Relaxed surfaces of KBaNb5O9 (P4mm)

Miller indices refer to the conventional cell with roughly a = 4.2 Å, c = 12.3 Å. A slab's termination, or an adsorbate's site, needn't be the most stable one. Unless it was free, the lattice is the bulk crystal's, which may come from another functional.

A (001) slab (1 Ba, 1 K, 5 Nb and 9 O atoms), relaxed in r2SCAN with the first 9 atoms held:
16
Lattice="4.144 0 0 0 4.144 0 0 0 26.0864" pbc="T T F"
O 2.072 0 6.655
O 0 2.072 6.655
Nb 0 0 6.75
Nb 2.072 0 8.72
Nb 0 2.072 8.72
O 2.072 2.072 8.772
Nb 0 0 10.786
O 2.072 0 10.864
O 0 2.072 10.864
O 0 0 12.861
Ba 2.072 2.072 12.915
O 2.072 0 14.85
O 0 2.072 14.85
Nb 0 0 15.01
O 0 0 16.822
K 2.072 2.072 16.924

A (001) slab with H added as an adsorbate (4 Ba, 1 H, 4 K, 20 Nb and 36 O atoms), relaxed in r2SCAN with the first 28 atoms held:
65
Lattice="8.288 0 0 0 8.288 0 0 0 26.0864" pbc="T T F"
K 2.072 2.072 6.637
K 6.216 2.072 6.637
K 2.072 6.216 6.637
K 6.216 6.216 6.637
O 0 0 6.74
O 4.144 0 6.74
O 0 4.144 6.74
O 4.144 4.144 6.74
Nb 0 0 8.553
Nb 4.144 0 8.553
Nb 0 4.144 8.553
Nb 4.144 4.144 8.553
O 2.072 0 8.712
O 6.216 0 8.712
O 0 2.072 8.712
O 4.144 2.072 8.712
O 2.072 4.144 8.712
O 6.216 4.144 8.712
O 0 6.216 8.712
O 4.144 6.216 8.712
O 0 0 10.684
O 4.144 0 10.684
Ba 2.072 2.072 10.669
Ba 6.216 2.072 10.669
O 0 4.144 10.684
O 4.144 4.144 10.684
Ba 2.072 6.216 10.669
Ba 6.216 6.216 10.669
O 2.071 0 12.705
O 6.215 0 12.705
O 4.143 2.072 12.717
O 8.287 2.072 12.705
O 2.071 4.144 12.717
O 6.215 4.144 12.717
O 4.143 6.216 12.717
O 8.287 6.216 12.705
Nb 4.143 0 12.762
Nb 8.287 0 12.762
Nb -0.001 4.144 12.762
Nb 4.143 4.144 12.762
Nb 2.074 0 14.843
Nb 6.211 0 14.843
O 2.07 2.071 14.794
O 6.215 2.071 14.793
Nb 8.287 2.076 14.843
O 2.07 6.217 14.794
O 6.215 6.216 14.793
Nb 8.287 6.212 14.843
Nb 4.143 2.069 14.864
Nb 2.068 4.144 14.864
Nb 6.218 4.144 14.864
Nb 4.143 6.219 14.864
Nb 4.142 0 16.844
Nb 4.143 4.144 16.837
Nb 8.286 4.144 16.844
O 2.078 0 16.907
O 6.206 0 16.906
O 4.143 2.073 16.919
O 8.287 2.08 16.907
O 2.072 4.144 16.919
O 6.214 4.144 16.919
O 4.143 6.215 16.919
O 8.287 6.208 16.907
Nb 8.287 0 16.95
H 8.285 0 18.756

A (001) slab with H added as an adsorbate (4 Ba, 1 H, 4 K, 20 Nb and 36 O atoms), relaxed in r2SCAN with the first 36 atoms held:
65
Lattice="8.288 0 0 0 8.288 0 0 0 26.0864" pbc="T T F"
O 2.072 0 6.655
O 6.216 0 6.655
O 0 2.072 6.655
O 4.144 2.072 6.655
O 2.072 4.144 6.655
O 6.216 4.144 6.655
O 0 6.216 6.655
O 4.144 6.216 6.655
Nb 0 0 6.75
Nb 4.144 0 6.75
Nb 0 4.144 6.75
Nb 4.144 4.144 6.75
Nb 2.072 0 8.72
Nb 6.216 0 8.72
Nb 0 2.072 8.72
Nb 4.144 2.072 8.72
Nb 2.072 4.144 8.72
Nb 6.216 4.144 8.72
Nb 0 6.216 8.72
Nb 4.144 6.216 8.72
O 2.072 2.072 8.772
O 6.216 2.072 8.772
O 2.072 6.216 8.772
O 6.216 6.216 8.772
Nb 0 0 10.786
Nb 4.144 0 10.786
Nb 0 4.144 10.786
Nb 4.144 4.144 10.786
O 2.072 0 10.864
O 6.216 0 10.864
O 0 2.072 10.864
O 4.144 2.072 10.864
O 2.072 4.144 10.864
O 6.216 4.144 10.864
O 0 6.216 10.864
O 4.144 6.216 10.864
O 4.143 0 12.886
Ba 2.101 2.108 12.9
Ba 6.189 2.108 12.899
O 0.001 4.121 12.901
O 4.144 4.151 12.877
Ba 2.099 6.195 12.897
Ba 6.19 6.195 12.897
O 8.284 8.282 12.934
O 4.145 2.08 14.844
Nb 0.004 0.019 14.856
O 2.044 0.005 14.867
O 6.238 0.004 14.871
O 0 2.009 14.921
O 2.071 4.158 14.857
O 6.219 4.158 14.856
O 0 6.229 14.899
O 4.145 6.224 14.853
Nb 4.149 0.008 14.999
Nb 4.143 4.169 15.003
Nb 8.287 4.178 15.019
O 4.138 0.023 16.82
O 0.002 4.088 16.836
O 4.146 4.14 16.826
K 2.183 2.154 16.851
K 6.109 2.152 16.85
K 2.093 6.218 16.909
K 6.197 6.218 16.909
O 8.284 8.128 16.991
H 0.006 0.589 17.589

A (001) slab with S added as an adsorbate (4 Ba, 4 K, 20 Nb, 36 O and 1 S atoms), relaxed in r2SCAN with the first 28 atoms held:
65
Lattice="8.288 0 0 0 8.288 0 0 0 26.0864" pbc="T T F"
K 2.072 2.072 6.637
K 6.216 2.072 6.637
K 2.072 6.216 6.637
K 6.216 6.216 6.637
O 0 0 6.74
O 4.144 0 6.74
O 0 4.144 6.74
O 4.144 4.144 6.74
Nb 0 0 8.553
Nb 4.144 0 8.553
Nb 0 4.144 8.553
Nb 4.144 4.144 8.553
O 2.072 0 8.712
O 6.216 0 8.712
O 0 2.072 8.712
O 4.144 2.072 8.712
O 2.072 4.144 8.712
O 6.216 4.144 8.712
O 0 6.216 8.712
O 4.144 6.216 8.712
O 0 0 10.684
O 4.144 0 10.684
Ba 2.072 2.072 10.669
Ba 6.216 2.072 10.669
O 0 4.144 10.684
O 4.144 4.144 10.684
Ba 2.072 6.216 10.669
Ba 6.216 6.216 10.669
Nb 0 0 12.75
O 2.064 -0.001 12.693
O 6.224 0 12.693
O -0.001 2.064 12.693
O 4.145 2.07 12.723
O 2.07 4.145 12.723
O 6.218 4.145 12.723
O 0 6.224 12.693
O 4.145 6.218 12.723
Nb 4.143 0 12.767
Nb 0 4.143 12.767
Nb 4.144 4.144 12.78
Nb 2.085 0 14.832
Nb 6.203 0 14.832
Nb 0 2.085 14.832
O 2.067 2.067 14.813
O 6.22 2.067 14.813
Nb 0 6.203 14.832
O 2.067 6.22 14.813
O 6.22 6.22 14.813
Nb 4.143 2.044 14.863
Nb 2.044 4.143 14.863
Nb 6.244 4.144 14.863
Nb 4.144 6.244 14.863
Nb 4.144 0 16.842
Nb 0 4.144 16.842
Nb 4.143 4.143 16.828
O 2.031 0 16.88
O 6.256 0 16.88
O 0 2.031 16.88
O 4.144 2.066 16.921
O 2.066 4.144 16.921
O 6.221 4.144 16.922
O 4.144 6.221 16.922
O 0 6.256 16.88
Nb 8.286 8.286 17.36
S 0 0 19.53

A (001) slab (4 Ba, 4 K, 20 Nb and 36 O atoms), relaxed in r2SCAN with the first 28 atoms held:
64
Lattice="8.288 0 0 0 8.288 0 0 0 26.0864" pbc="T T F"
K 2.072 2.072 6.637
K 6.216 2.072 6.637
K 2.072 6.216 6.637
K 6.216 6.216 6.637
O 0 0 6.74
O 4.144 0 6.74
O 0 4.144 6.74
O 4.144 4.144 6.74
Nb 0 0 8.553
Nb 4.144 0 8.553
Nb 0 4.144 8.553
Nb 4.144 4.144 8.553
O 2.072 0 8.712
O 6.216 0 8.712
O 0 2.072 8.712
O 4.144 2.072 8.712
O 2.072 4.144 8.712
O 6.216 4.144 8.712
O 0 6.216 8.712
O 4.144 6.216 8.712
O 0 0 10.684
O 4.144 0 10.684
Ba 2.072 2.072 10.669
Ba 6.216 2.072 10.669
O 0 4.144 10.684
O 4.144 4.144 10.684
Ba 2.072 6.216 10.669
Ba 6.216 6.216 10.669
O 2.072 0 12.714
O 6.216 0 12.714
O 0 2.072 12.714
O 4.144 2.072 12.713
O 2.072 4.144 12.713
O 6.216 4.144 12.713
O 0 6.216 12.714
O 4.144 6.216 12.713
Nb 0 0 12.763
Nb 4.144 0 12.762
Nb 0 4.144 12.762
Nb 4.144 4.144 12.762
O 2.072 2.072 14.795
O 6.216 2.072 14.796
O 2.072 6.216 14.796
O 6.216 6.216 14.795
Nb 2.072 0 14.853
Nb 6.215 0 14.853
Nb 0 2.072 14.853
Nb 4.144 2.072 14.853
Nb 2.072 4.144 14.853
Nb 6.215 4.144 14.853
Nb 0 6.215 14.853
Nb 4.144 6.215 14.853
Nb -0.001 -0.001 16.819
Nb 4.144 0 16.819
Nb 0 4.144 16.819
Nb 4.143 4.143 16.819
O 2.072 0 16.917
O 6.216 0 16.917
O 0 2.072 16.917
O 4.144 2.072 16.916
O 2.072 4.144 16.916
O 6.217 4.144 16.916
O 0 6.216 16.917
O 4.144 6.217 16.916
